Relaxed point defects in CuTeBa2InO3 (P4/nmm)

Each is one defect in a periodic cell, named by the atoms that it adds and removes. Nearby atoms may have rearranged, and its site needn't be the most stable one. Unless it was free, the lattice is the bulk crystal's, which may come from another functional.

Cu in place of one O atom (Ba20Cu11In10O29Te10, charge -1), loosely relaxed in r2SCAN:
80
Lattice="-4.2704 -8.5407 0 -8.5407 4.2704 0 4.2704 0 -17.1947" pbc="T T T"
Te -3.191 1.056 -15.84
Te -7.411 -3.194 -15.672
Te 1.002 -3.189 -15.738
Te 1.139 1.059 -15.735
Te -3.256 -3.234 -15.648
Ba -5.316 -5.542 -13.934
Ba -1.097 -1.032 -13.891
Ba -5.356 -0.877 -13.934
Ba -5.293 3.166 -13.889
Ba -1.058 -5.345 -13.825
Cu -5.326 -3.214 -12.341
O 1.075 -1.068 -12.268
O -1.093 -7.572 -12.239
O -1.025 -3.11 -12.245
O -3.22 -0.937 -12.171
O -3.174 3.061 -12.175
O -3.086 -5.51 -12.059
O -7.572 -0.902 -12.055
O -1.025 1.036 -12.13
O -5.368 1.091 -12.136
In -3.175 -7.558 -11.771
In -7.614 -3.197 -11.773
In -3.041 -3.219 -11.768
In 1.055 -3.121 -11.772
In -3.198 1.062 -11.77
Ba -5.301 -5.488 -10.027
Ba -1.058 -5.34 -9.982
Ba -1.073 -1.061 -9.97
Ba -5.367 -0.927 -10.028
Ba -5.32 3.192 -9.972
O -3.241 -7.585 -9.671
O -7.818 -3.231 -9.652
O -3.198 1.068 -9.66
O -7.422 1.178 -9.671
O -2.832 -3.174 -9.649
O -5.313 -5.344 -7.469
O -5.353 -1.058 -7.467
O -1.067 -5.34 -7.416
O -1.055 -1.048 -7.411
O -5.35 3.181 -7.412
Ba -7.512 -3.202 -7.156
Ba -3.154 -3.205 -7.156
Ba -3.189 -7.501 -7.135
Ba -7.479 1.096 -7.133
Ba -3.201 1.065 -7.123
In -5.33 -5.332 -5.381
In -5.342 -1.076 -5.377
In -9.607 -1.069 -5.339
In -1.067 -1.061 -5.331
In -5.333 3.196 -5.332
O -7.463 -5.344 -5.032
O -3.204 -5.339 -5.013
O -9.603 -3.207 -5.022
O -5.336 -3.205 -5.033
O -1.068 -3.201 -5.018
O -7.469 -1.068 -5.016
O -3.208 -1.065 -5.026
O -5.337 1.058 -5.021
O -1.068 1.077 -5.023
O -7.471 3.203 -5.006
Ba -3.208 -7.468 -3.325
Ba -7.467 -3.207 -3.336
Ba -3.213 -3.202 -3.331
Ba -7.47 1.061 -3.316
Ba -3.204 1.067 -3.325
Te -9.615 -5.334 -1.624
Te -5.354 -5.344 -1.582
Te -9.618 -1.065 -1.608
Te -5.34 -1.078 -1.596
Te -1.072 -1.069 -1.616
Cu -5.186 -7.479 -0.053
Cu -7.522 -5.312 -0.052
Cu -9.593 -3.2 -0.079
Cu -5.497 -3.216 -0.056
Cu -7.487 -1.219 -0.07
Cu -3.195 -1.058 -0.069
Cu -9.698 1.068 -0.051
Cu -5.227 1.071 -0.077
Cu -7.481 3.306 -0.077
Cu -3.211 -5.37 -0.049

Cu in place of one Te atom (Ba20Cu11In10O30Te9, charge +1), loosely relaxed in r2SCAN:
80
Lattice="-4.2704 -8.5407 0 -8.5407 4.2704 0 4.2704 0 -17.1947" pbc="T T T"
Cu 1.076 -5.506 -17.165
Cu -3.211 -5.363 -17.176
Cu -1.17 -3.119 -17.192
Cu 0.962 -1.113 -17.179
Cu -3.103 -1.036 -17.175
Cu -5.347 1.046 -17.177
Cu -0.993 0.992 -17.187
Cu -3.213 3.364 -17.154
Cu -0.905 -7.447 -17.135
Cu -5.5 -3.234 -17.143
Cu -7.469 -3.207 -15.793
Te 1.024 -3.291 -15.691
Te -3.287 -3.188 -15.671
Te 1.148 1.037 -15.671
Te -3.173 1.145 -15.689
Ba -1.058 -5.351 -13.86
Ba -5.339 -5.331 -13.86
Ba -5.354 -1.064 -13.875
Ba -1.068 -1.077 -13.864
Ba -5.307 3.189 -13.876
O -1.049 -7.485 -12.205
O -7.46 -5.331 -12.189
O -3.199 -5.34 -12.195
O -5.346 -3.199 -12.199
O -1.064 -3.206 -12.171
O -7.473 -1.08 -12.201
O -3.204 -1.068 -12.193
O 1.08 -1.074 -12.194
O -5.332 1.064 -12.195
O -1.061 1.061 -12.175
In -3.189 -7.481 -11.837
In -7.468 -3.204 -11.794
In -3.205 -3.199 -11.835
In 1.074 -3.21 -11.835
In -3.198 1.066 -11.834
Ba -1.063 -1.071 -10.054
Ba -5.317 -5.348 -10.036
Ba -1.078 -5.328 -10.032
Ba -5.326 -1.057 -10.028
Ba -5.338 3.184 -10.036
O -3.186 -7.466 -9.751
O -7.469 -3.193 -9.721
O -3.211 -3.213 -9.749
O -7.45 1.057 -9.749
O -3.213 1.061 -9.748
O -5.323 -5.346 -7.471
O -1.074 -5.318 -7.469
O -5.325 -1.051 -7.453
O -1.07 -1.069 -7.478
O -5.342 3.183 -7.472
Ba -3.197 -7.47 -7.178
Ba -7.466 -3.204 -7.163
Ba -3.197 -3.2 -7.174
Ba -7.465 1.063 -7.175
Ba -3.208 1.064 -7.176
In -5.329 -5.339 -5.387
In -9.606 -1.067 -5.386
In -5.333 -1.065 -5.364
In -1.065 -1.065 -5.391
In -5.338 3.2 -5.389
O -7.469 -5.336 -5.028
O -3.196 -5.339 -5.015
O -9.605 -3.205 -5.036
O -5.327 -3.207 -5.022
O -1.061 -3.2 -5.016
O -7.474 -1.069 -5.02
O -3.194 -1.066 -5.013
O -5.342 1.074 -5
O -1.063 1.069 -5.027
O -7.474 3.209 -5.027
Ba -7.472 -3.213 -3.352
Ba -3.203 -7.475 -3.342
Ba -3.177 -3.207 -3.338
Ba -7.488 1.081 -3.336
Ba -3.193 1.077 -3.348
Te -5.338 -1.065 -1.596
Te -9.631 -5.338 -1.458
Te -5.321 -5.341 -1.454
Te -9.604 -1.107 -1.45
Te -1.07 -1.04 -1.434

Cu in place of one Te atom (Ba20Cu11In10O30Te9, charge -1), loosely relaxed in r2SCAN:
80
Lattice="-4.2704 -8.5407 0 -8.5407 4.2704 0 4.2704 0 -17.1947" pbc="T T T"
Cu 1.089 -5.778 -17.089
Cu -3.202 3.649 -17.067
Cu -0.687 -7.452 -17.021
Cu -5.706 -3.197 -17.029
Te 1.024 -3.351 -15.752
Te -3.335 -3.172 -15.74
Te 1.198 1.021 -15.735
Te -3.162 1.207 -15.74
Cu -7.471 -3.179 -15.18
Ba -5.346 -1.053 -13.859
Ba -1.068 -1.069 -13.916
Ba -5.326 3.184 -13.855
Ba -1.081 -5.355 -13.846
Ba -5.322 -5.333 -13.85
In -7.471 -3.206 -12.207
O -1.076 -3.193 -12.218
O -3.19 -1.062 -12.225
O 1.056 -1.082 -12.221
O -1.058 1.048 -12.219
O -1.171 -7.49 -12.115
O -3.203 -5.341 -12.14
O -5.232 -3.196 -12.116
O -7.48 -0.968 -12.104
O -5.337 1.063 -12.136
O -3.192 3.095 -12.105
In -3.246 -7.485 -11.796
In -3.157 -3.198 -11.795
In 1.062 -3.164 -11.794
In -3.194 1.019 -11.795
Ba -0.993 -5.401 -10.095
Ba -5.405 -5.28 -10.095
Ba -5.395 -1.141 -10.09
Ba -5.276 3.268 -10.099
Ba -1.069 -1.071 -9.995
O -7.473 -3.206 -9.922
O -3.267 -7.536 -9.705
O -3.142 -3.139 -9.705
O -3.136 0.992 -9.704
O -7.536 1.128 -9.703
O -1.004 -5.386 -7.481
O -5.387 -5.284 -7.484
O -5.382 -1.123 -7.466
O -5.296 3.246 -7.485
O -1.072 -1.065 -7.437
Ba -7.469 -3.206 -7.272
Ba -3.208 -7.48 -7.186
Ba -3.198 -3.193 -7.185
Ba -7.479 1.064 -7.183
Ba -3.199 1.058 -7.187
In -5.343 -5.327 -5.398
In -9.594 -1.083 -5.395
In -5.347 -1.08 -5.376
In -1.068 -1.065 -5.361
In -5.331 3.209 -5.399
O -3.197 -5.338 -5.069
O -5.34 1.069 -5.064
O -7.474 -5.342 -5.017
O -9.608 -3.208 -5.018
O -5.326 -3.211 -5.001
O -1.063 -3.211 -5.038
O -7.472 -1.072 -4.997
O -3.205 -1.065 -5.028
O -1.07 1.079 -5.043
O -7.469 3.205 -5.039
Ba -3.198 -7.471 -3.337
Ba -7.472 -3.224 -3.319
Ba -3.184 -3.213 -3.323
Ba -7.474 1.073 -3.324
Ba -3.204 1.083 -3.326
Te -5.323 -1.065 -1.611
Te -5.297 -5.355 -1.489
Te -9.641 -5.314 -1.486
Te -9.608 -1.111 -1.499
Te -1.046 -1.032 -1.488
Cu -7.472 -5.366 -0.034
Cu -5.439 -3.138 -0.03
Cu -3.237 -1.162 -0.024
Cu -7.396 -0.988 -0.022
Cu -9.603 1.042 -0.034
Cu -5.256 1.022 -0.025

Cu in place of one Ba atom (Ba19Cu11In10O30Te10, charge -1), loosely relaxed in r2SCAN:
80
Lattice="-4.2704 -8.5407 0 -8.5407 4.2704 0 4.2704 0 -17.1947" pbc="T T T"
Cu -3.32 -5.214 -17.17
Cu 0.933 -5.234 -17.191
Cu -5.183 -3.303 -17.155
Cu -0.946 -3.311 -17.153
Cu -3.342 -0.97 -17.157
Cu 0.892 -0.975 -17.174
Cu -5.2 0.945 -17.169
Cu -0.947 0.945 -17.178
Cu -3.317 3.323 -17.176
Te -7.361 -3.117 -15.623
Te -3.096 -3.126 -15.601
Te 1.169 -3.129 -15.623
Te 1.179 1.148 -15.642
Te -3.099 1.16 -15.622
Ba -5.267 -1.01 -13.886
Ba -0.985 -1.001 -13.863
Ba -5.252 -5.254 -13.843
Ba -0.98 -5.283 -13.838
Ba -5.26 3.281 -13.842
O -7.388 -5.264 -12.156
O -1.008 -3.152 -12.205
O -3.138 -1.004 -12.186
O 1.135 -1.013 -12.184
O -5.272 1.126 -12.163
O -0.996 1.137 -12.17
O -0.992 -7.403 -12.144
O -3.137 -5.29 -12.126
O -5.283 -3.118 -12.101
O -7.374 -1.027 -12.099
In -3.115 1.15 -11.854
In -3.136 -7.428 -11.802
In -3.133 -3.155 -11.82
In -7.41 -3.147 -11.771
In 1.119 -3.142 -11.822
Ba -5.108 -0.859 -10.149
Ba -5.312 -5.315 -9.954
Ba -1.039 -5.294 -9.958
Ba -1.003 -1.054 -10.001
Ba -5.303 3.269 -9.93
O -3.161 1.083 -9.755
O -3.15 -7.493 -9.724
O -7.585 -3.376 -9.66
O -3.128 -3.096 -9.741
O -7.514 1.113 -9.749
Cu -6.731 -2.453 -8.335
O -5.218 -5.657 -7.451
O -1.374 -5.173 -7.469
O -5.576 -1.24 -7.526
O -1.101 -1.094 -7.463
O -5.545 2.817 -7.479
Ba -3.245 -3.257 -7.15
Ba -7.545 1.02 -7.158
Ba -3.236 -7.497 -7.136
Ba -3.197 1.097 -7.131
In -5.374 3.15 -5.45
In -5.424 -5.366 -5.407
In -9.651 -1.168 -5.434
In -5.49 -1.196 -5.414
In -1.13 -1.123 -5.377
O -3.312 -1.14 -5.135
O -7.544 -5.509 -4.979
O -3.268 -5.404 -4.975
O -9.767 -3.285 -5.007
O -1.144 -3.251 -5.009
O -5.42 0.947 -5.049
O -1.155 0.996 -4.978
O -7.526 3.134 -5.01
O -5.349 -3.278 -4.936
O -7.58 -1.073 -4.927
Ba -7.585 -3.3 -3.453
Ba -3.303 -7.533 -3.331
Ba -3.252 -3.293 -3.334
Ba -3.32 0.949 -3.346
Ba -7.541 1.022 -3.333
Te -9.705 -5.418 -1.494
Te -5.461 -5.402 -1.521
Te -9.704 -1.171 -1.501
Te -5.478 -1.18 -1.504
Te -1.187 -1.15 -1.468
Cu -5.19 -7.527 0.002

Cu in place of one In atom (Ba20Cu11In9O30Te10, charge -2), loosely relaxed in r2SCAN:
80
Lattice="-4.2704 -8.5407 0 -8.5407 4.2704 0 4.2704 0 -17.1947" pbc="T T T"
Cu -1.007 -3.248 -17.179
Cu -3.21 -1.119 -17.184
Cu 1.07 -1.051 -17.186
Cu -5.328 1.023 -17.19
Cu -1.064 1.105 -17.185
Te -7.466 -3.216 -15.827
Te -3.166 -3.242 -15.659
Te -3.208 1.035 -15.654
Te 1.102 -3.181 -15.638
Te 1.054 1.084 -15.646
Ba -1.06 -1.063 -13.865
Ba -1.002 -5.412 -13.785
Ba -5.391 -5.26 -13.784
Ba -5.408 -1.133 -13.791
Ba -5.262 3.273 -13.786
O -1.085 -3.183 -12.195
O 1.056 -1.088 -12.184
O -3.188 -1.039 -12.185
O -1.047 1.057 -12.193
O -1.14 -7.478 -12.122
O -7.464 -5.403 -12.141
O -3.2 -5.335 -12.105
O -5.264 -3.193 -12.126
O -7.477 -0.988 -12.141
O -5.335 1.072 -12.124
In -3.225 -7.468 -11.788
Cu -7.47 -3.206 -11.768
In -3.177 -3.202 -11.791
In 1.074 -3.176 -11.794
In -3.205 1.052 -11.797
Ba -0.922 -5.457 -10.096
Ba -5.481 -5.215 -10.095
Ba -5.468 -1.206 -10.098
Ba -5.207 3.347 -10.092
Ba -1.069 -1.064 -10.023
O -3.213 -7.587 -9.7
O -3.197 -3.09 -9.702
O -7.579 1.057 -9.705
O -3.101 1.097 -9.707
O -7.474 -3.195 -9.639
O -1.096 -5.367 -7.465
O -5.318 -5.305 -7.462
O -1.071 -1.063 -7.453
O -5.363 -1.043 -7.473
O -5.313 3.194 -7.459
Ba -3.214 -7.462 -7.206
Ba -7.477 -3.201 -7.163
Ba -3.194 -3.213 -7.21
Ba -7.464 1.081 -7.211
Ba -3.212 1.061 -7.211
In -5.338 -5.334 -5.382
In -9.613 -1.067 -5.385
In -5.341 -1.065 -5.395
In -1.068 -1.067 -5.379
In -5.335 3.208 -5.379
O -7.469 -5.337 -5.02
O -3.206 -5.339 -5.014
O -9.611 -3.201 -5.018
O -5.34 -3.194 -5.029
O -1.067 -3.203 -5.045
O -7.476 -1.062 -5.026
O -3.207 -1.071 -5.039
O -5.337 1.068 -5.035
O -1.068 1.069 -5.039
O -7.472 3.205 -5.033
Ba -3.199 1.06 -3.352
Ba -3.203 -7.481 -3.333
Ba -7.473 -3.197 -3.335
Ba -3.211 -3.204 -3.349
Ba -7.471 1.064 -3.349
Te -9.591 -5.356 -1.615
Te -5.348 -5.34 -1.593
Te -9.602 -1.074 -1.585
Te -1.082 -1.105 -1.584
Te -5.343 -1.071 -1.542
Cu -5.416 -7.505 -0.051
Cu -9.503 -3.237 -0.052
Cu -7.454 3.084 -0.066
Cu -7.472 -5.368 -0.028
Cu -3.216 -5.259 -0.036

In in place of one O atom (Ba20Cu10In11O29Te10, charge +1), loosely relaxed in r2SCAN:
80
Lattice="-4.2704 -8.5407 0 -8.5407 4.2704 0 4.2704 0 -17.1947" pbc="T T T"
Cu 0.951 -5.301 -17.145
Te -2.935 1.089 -15.858
Te 1.406 0.975 -15.763
Te 1.25 -3.151 -15.675
Te -7.129 -3.195 -15.594
Te -2.964 -3.247 -15.638
Ba -5.028 -5.631 -14.14
Ba -5.05 -0.778 -14.139
Ba -0.911 -1.117 -13.914
Ba -0.883 -5.41 -13.796
Ba -5.124 3.285 -13.771
In -6.205 -3.215 -12.579
O -7.147 -5.294 -12.258
O -7.167 -1.082 -12.311
O -0.955 0.988 -12.308
O -1.025 -3.247 -12.192
O -3.136 -1.034 -12.237
O -5.187 1.14 -12.185
O -3.173 -5.366 -12.149
O 1.164 -1.125 -12.134
O -1.045 -7.47 -12.031
In -3.209 -3.187 -12.015
In 1.149 -3.261 -11.902
In -3.05 1.122 -11.881
In -3.138 -7.522 -11.741
In -7.943 -3.144 -10.668
Ba -5.233 -5.505 -9.983
Ba -1.064 -1.066 -10.044
Ba -5.123 -0.907 -10.015
Ba -1.3 -4.951 -9.862
O -3.373 -3.153 -9.884
Ba -5.545 2.893 -9.865
O -7.489 0.956 -9.786
O -3.15 1.072 -9.778
O -3.608 -7.557 -9.721
O -9.117 -3.169 -9.035
O -5.459 -5.216 -7.465
O -1.133 -1.211 -7.48
O -5.383 -1.051 -7.452
O -1.333 -5.007 -7.368
O -5.447 2.843 -7.364
Ba -2.967 -7.485 -7.249
Ba -3.275 -3.117 -7.132
Ba -7.528 1.026 -7.102
Ba -3.188 1.084 -7.126
Ba -7.482 -3.208 -7.032
In -5.338 -5.335 -5.381
In -1.071 -1.062 -5.396
In -5.362 -1.051 -5.343
In -9.671 -1.007 -5.321
In -5.367 3.142 -5.308
O -9.604 -3.204 -5.145
O -7.527 -1.074 -5.06
O -1.092 1.073 -5.088
O -7.492 -5.338 -5.019
O -5.357 -3.186 -4.988
O -3.217 -1.048 -5.046
O -7.493 3.206 -5.006
O -3.246 -5.326 -4.947
O -1.09 -3.165 -4.894
O -5.367 1.031 -4.878
Ba -3.233 -7.476 -3.37
Ba -7.514 -3.202 -3.329
Ba -3.234 -3.173 -3.29
Ba -7.526 1.066 -3.27
Ba -3.209 1.069 -3.314
Te -9.655 -5.323 -1.557
Te -5.42 -1.07 -1.576
Te -5.379 -5.336 -1.509
Te -9.701 -1.086 -1.507
Te -1.117 -1.022 -1.54
Cu -3.327 -1.109 -0.082
Cu -4.969 1.049 -0.106
Cu -9.41 1.124 -0.055
Cu -4.927 -7.446 -0.024
Cu -7.563 -5.381 -0.037
Cu -9.27 -3.228 -0.037
Cu -5.115 -3.174 -0.035
Cu -7.572 -1.146 -0.045
Cu -7.571 3.282 -0.043

In in place of one O atom (Ba20Cu10In11O29Te10, charge +3), loosely relaxed in r2SCAN:
80
Lattice="-4.2704 -8.5407 0 -8.5407 4.2704 0 4.2704 0 -17.1947" pbc="T T T"
Cu -0.866 -3.2 -17.191
Cu 0.89 -1.101 -17.155
Cu -3.363 -1.021 -17.162
Cu -5.14 1.049 -17.155
Cu -0.8 1.071 -17.169
Cu -3.337 -5.353 -17.148
Te -7.244 -3.202 -15.81
Te -3.007 -3.184 -15.625
Te 1.202 -3.207 -15.59
Te 1.278 1.03 -15.639
Te -3.018 1.108 -15.632
Ba -5.09 -0.947 -13.963
Ba -5.082 -5.45 -13.941
Ba -1.048 -5.296 -13.871
Ba -0.956 -1.033 -13.843
Ba -5.334 3.141 -13.825
In -7.242 -3.208 -13.02
O -5.245 -3.199 -12.359
O -1.02 -3.215 -12.19
O -3.109 -1.016 -12.158
O -5.305 1.043 -12.159
O -0.902 -7.49 -12.062
O -3.103 -5.349 -12.139
O 1.128 -1.081 -12.1
O -1.006 1.124 -12.121
O -7.411 -1.292 -11.969
O -7.409 -5.126 -11.949
In 1.079 -3.303 -11.861
In -3.17 -3.158 -11.927
In -3.093 -7.492 -11.775
In -3.134 1.15 -11.822
In -7.944 -3.222 -10.451
Ba -5.185 -5.435 -10.015
Ba -5.151 -1.025 -10.029
Ba -1.066 -1.013 -10.015
Ba -1.303 -4.981 -9.906
Ba -5.613 2.846 -9.893
O -3.269 -3.178 -9.808
O -7.523 1.014 -9.761
O -3.194 -7.428 -9.701
O -3.269 1.055 -9.744
O -5.434 -5.302 -7.454
O -5.429 -1.121 -7.46
O -1.12 -1.099 -7.46
O -1.141 -5.302 -7.413
O -5.413 3.188 -7.415
Ba -3.217 -7.496 -7.102
Ba -3.319 -3.156 -7.097
Ba -7.578 1.008 -7.082
Ba -3.224 1.099 -7.114
Ba -7.546 -3.211 -6.922
In -5.401 -5.348 -5.351
In -5.409 -1.059 -5.357
In -1.138 -1.074 -5.366
In -9.708 -1.057 -5.32
In -5.425 3.177 -5.324
O -7.549 -5.326 -4.997
O -3.287 -5.337 -4.987
O -9.673 -3.206 -5.011
O -5.44 -3.203 -5.007
O -1.153 -3.201 -4.989
O -7.556 -1.088 -5.002
O -3.278 -1.071 -5.03
O -5.424 1.053 -5.003
O -1.146 1.061 -5.03
O -7.551 3.191 -4.985
Ba -3.296 -7.486 -3.302
Ba -3.31 -3.192 -3.303
Ba -7.569 1.056 -3.29
Ba -3.289 1.062 -3.312
Ba -7.56 -3.201 -3.244
Te -9.73 -5.34 -1.457
Te -5.474 -5.335 -1.496
Te -9.751 -1.063 -1.465
Te -5.471 -1.054 -1.468
Te -1.227 -1.077 -1.479
Cu -9.221 -3.185 -0.094
Cu -5.16 -7.458 -0.025
Cu -3.384 -5.214 -0.011
Cu -7.665 3.109 -0.043

In in place of one O atom (Ba20Cu10In11O29Te10, charge -1), loosely relaxed in r2SCAN:
80
Lattice="-4.2704 -8.5407 0 -8.5407 4.2704 0 4.2704 0 -17.1947" pbc="T T T"
Te -3.182 1.068 -16.038
Te 0.93 -3.14 -15.819
Te 1.252 1.001 -15.815
Te -7.376 -3.163 -15.625
Te -3.267 -3.242 -15.61
Ba -5.307 -5.758 -14.2
Ba -5.33 -0.652 -14.201
Ba -1.13 -1.103 -13.868
Ba -5.245 3.232 -13.863
Ba -1.051 -5.342 -13.798
In -5.374 -3.209 -12.616
O -1.083 -7.529 -12.221
O -7.29 -5.434 -12.215
O -1.049 -3.158 -12.208
O 1.075 -1.073 -12.218
O -3.35 -0.969 -12.234
O -1.041 0.939 -12.166
O -5.342 1.195 -12.152
O -3.216 -5.472 -12.131
O -7.426 -0.935 -12.147
In -3.179 -7.53 -11.789
In 1.057 -3.153 -11.794
In -3.192 1.067 -11.815
In -7.666 -3.2 -11.483
In -3.038 -3.201 -11.542
Ba -5.33 -5.609 -9.998
Ba -5.325 -0.81 -9.996
Ba -1.076 -5.316 -9.87
Ba -1.004 -1.036 -9.928
Ba -5.425 3.159 -9.923
O -3.272 -7.533 -9.68
O -7.423 1.112 -9.683
O -3.193 1.052 -9.692
O -8.168 -3.263 -9.467
O -2.599 -3.121 -9.497
O -5.32 -5.36 -7.447
O -1.074 -5.307 -7.359
O -5.383 -1.047 -7.44
O -0.977 -0.96 -7.375
O -5.439 3.064 -7.386
Ba -3.185 -7.499 -7.11
Ba -7.519 -3.2 -7.077
Ba -3.159 -3.204 -7.074
Ba -7.499 1.076 -7.102
Ba -3.201 1.06 -7.104
In -5.336 -5.337 -5.356
In -9.61 -1.068 -5.29
In -5.348 -1.076 -5.347
In -1.056 -1.049 -5.296
In -5.356 3.171 -5.314
O -7.482 -5.349 -5.056
O -3.205 -1.065 -5.054
O -3.204 -5.343 -5.002
O -9.603 -3.223 -5.044
O -5.342 -3.21 -5.016
O -1.07 -3.192 -5.006
O -7.48 -1.076 -4.983
O -5.347 1.044 -4.974
O -1.067 1.086 -4.986
O -7.471 3.199 -4.94
Ba -3.187 -7.469 -3.31
Ba -7.484 -3.223 -3.326
Ba -3.203 -3.211 -3.323
Ba -7.472 1.056 -3.276
Ba -3.21 1.075 -3.326
Te -5.339 -1.103 -1.676
Te -1.064 -1.042 -1.684
Te -9.59 -5.338 -1.602
Te -5.34 -5.339 -1.637
Te -9.613 -1.085 -1.599
Cu -3.191 -1.058 -0.176
Cu -5.061 -7.465 -0.107
Cu -3.232 -5.372 -0.058
Cu -5.57 -3.219 -0.102
Cu -7.434 -1.294 -0.113
Cu -5.112 1.008 -0.144
Cu -9.779 1.125 -0.146
Cu -7.49 3.423 -0.122
Cu -7.44 -5.297 -0.047
Cu -9.584 -3.213 -0.035

In in place of one O atom (Ba20Cu10In11O29Te10, charge +2, atomic moments summing to 0.8 μB), relaxed in r2SCAN:
80
Lattice="-4.2704 -8.5407 0 -8.5407 4.2704 0 4.2704 0 -17.1947" pbc="T T T"
Cu -3.351 -5.353 -17.167
Cu 0.91 -1.104 -17.181
Cu -3.378 -1.044 -17.176
Cu -5.142 1.054 -17.169
Te -7.222 -3.195 -15.83
Te -2.994 -3.192 -15.652
Te 1.282 1.025 -15.668
Te -3.013 1.109 -15.669
Te 1.21 -3.197 -15.604
Ba -5.083 -0.926 -13.961
Ba -5.067 -5.465 -13.938
Ba -1.032 -5.328 -13.828
Ba -0.953 -1.037 -13.842
Ba -5.306 3.156 -13.783
In -7.172 -3.202 -12.995
O -5.159 -3.188 -12.42
O -1.034 -3.208 -12.196
O -3.106 -0.999 -12.154
O -3.111 -5.355 -12.11
O 1.117 -1.102 -12.098
O -5.306 1.044 -12.135
O -0.996 1.11 -12.128
O -1.007 -7.51 -11.976
O -7.409 -5.235 -11.961
O -7.43 -1.192 -11.991
In -3.145 -3.153 -11.912
In 1.071 -3.289 -11.845
In -3.13 1.135 -11.791
In -3.132 -7.504 -11.731
In -7.967 -3.234 -10.474
Ba -5.206 -5.422 -10.019
Ba -5.172 -1.032 -10.043
Ba -1.072 -1.016 -9.996
Ba -1.298 -4.99 -9.904
Ba -5.613 2.849 -9.887
O -3.261 -3.171 -9.786
O -3.295 -7.453 -9.659
O -3.261 1.004 -9.705
O -7.554 1.06 -9.73
O -5.439 -5.286 -7.453
O -5.435 -1.119 -7.463
O -1.151 -5.292 -7.405
O -1.124 -1.104 -7.442
O -5.414 3.182 -7.402
Ba -3.221 -7.49 -7.099
Ba -3.31 -3.163 -7.099
Ba -7.573 1.02 -7.079
Ba -3.233 1.095 -7.109
Ba -7.555 -3.208 -6.926
In -5.401 -5.34 -5.352
In -5.409 -1.061 -5.36
In -1.134 -1.074 -5.351
In -9.702 -1.054 -5.313
In -5.419 3.182 -5.313
O -7.544 -5.325 -4.996
O -3.286 -5.333 -4.996
O -9.672 -3.202 -5.007
O -5.433 -3.199 -5.008
O -1.152 -3.199 -4.988
O -7.552 -1.081 -5.004
O -3.277 -1.069 -5.035
O -5.419 1.053 -5.011
O -1.139 1.066 -5.039
O -7.546 3.192 -4.986
Ba -3.3 -7.482 -3.301
Ba -7.554 -3.195 -3.256
Ba -3.305 -3.192 -3.301
Ba -7.568 1.06 -3.291
Ba -3.284 1.056 -3.313
Te -9.732 -5.339 -1.499
Te -5.463 -5.343 -1.514
Te -9.756 -1.057 -1.494
Te -5.462 -1.051 -1.49
Te -1.209 -1.078 -1.513
Cu -9.228 -3.189 -0.101
Cu -5.151 -7.465 -0.03
Cu -3.373 -5.22 -0.015
Cu -5.13 -3.204 -0.006
Cu -5.092 1.087 -0.009
Cu -7.651 3.132 -0.045

In in place of one Te atom (Ba20Cu10In11O30Te9, charge +1), loosely relaxed in r2SCAN:
80
Lattice="-4.2704 -8.5407 0 -8.5407 4.2704 0 4.2704 0 -17.1947" pbc="T T T"
Cu -3.208 -5.361 -17.193
Cu -3.157 -0.97 -17.188
Cu -5.337 1.047 -17.182
Te 1.014 -3.393 -15.75
Te -3.362 -3.162 -15.727
Te 1.238 1.021 -15.732
Te -3.153 1.26 -15.741
In -7.471 -3.206 -15.422
Ba -1.07 -1.072 -13.866
Ba -5.271 -5.371 -13.775
Ba -1.13 -5.308 -13.778
Ba -5.302 -1.001 -13.782
Ba -5.369 3.133 -13.781
O -1.085 -3.187 -12.181
O 1.053 -1.092 -12.196
O -3.185 -1.047 -12.197
O -1.046 1.047 -12.182
O -1.112 -7.497 -12.141
O -7.453 -5.384 -12.132
O -3.2 -5.339 -12.087
O -5.291 -3.184 -12.139
O -7.491 -1.026 -12.137
O -5.337 1.065 -12.089
In -7.472 -3.205 -11.949
In -3.214 -7.501 -11.762
In -3.188 -3.178 -11.763
In 1.048 -3.193 -11.763
In -3.18 1.053 -11.765
Ba -1.038 -5.376 -10.014
Ba -5.365 -5.299 -10.013
Ba -5.377 -1.1 -10.015
Ba -1.065 -1.069 -9.988
Ba -5.3 3.233 -10.015
O -7.474 -3.203 -9.808
O -3.216 -7.534 -9.688
O -3.189 -3.139 -9.688
O -3.149 1.048 -9.69
O -7.524 1.077 -9.688
O -1.043 -5.362 -7.455
O -5.366 -5.305 -7.454
O -5.371 -1.095 -7.454
O -5.306 3.234 -7.457
O -1.068 -1.07 -7.446
Ba -7.471 -3.203 -7.194
Ba -3.204 -7.479 -7.15
Ba -3.202 -3.194 -7.149
Ba -7.48 1.07 -7.148
Ba -3.198 1.068 -7.15
In -5.342 -5.33 -5.374
In -9.605 -1.071 -5.375
In -5.346 -1.072 -5.374
In -1.068 -1.067 -5.37
In -5.331 3.21 -5.378
O -7.472 -5.337 -5.002
O -3.203 -5.336 -5.03
O -9.611 -3.2 -5.006
O -5.334 -3.202 -5
O -1.068 -3.204 -5.015
O -7.475 -1.061 -5.002
O -3.207 -1.069 -5.02
O -5.34 1.07 -5.033
O -1.072 1.071 -5.024
O -7.469 3.208 -5.022
Ba -3.205 -7.466 -3.36
Ba -7.471 -3.194 -3.36
Ba -3.204 -3.209 -3.352
Ba -7.469 1.072 -3.357
Ba -3.209 1.067 -3.36
Te -9.594 -5.331 -1.529
Te -5.354 -5.339 -1.524
Te -9.592 -1.065 -1.516
Te -5.341 -1.061 -1.547
Te -1.075 -1.081 -1.515
Cu -5.08 -7.471 -0.051
Cu -3.204 -5.639 -0.102
Cu -7.464 3.49 -0.097
Cu -9.847 -3.204 -0.038
Cu -5.451 -3.163 -0.004
Cu -3.239 -1.162 -0.012
Cu -5.233 1.047 -0.004
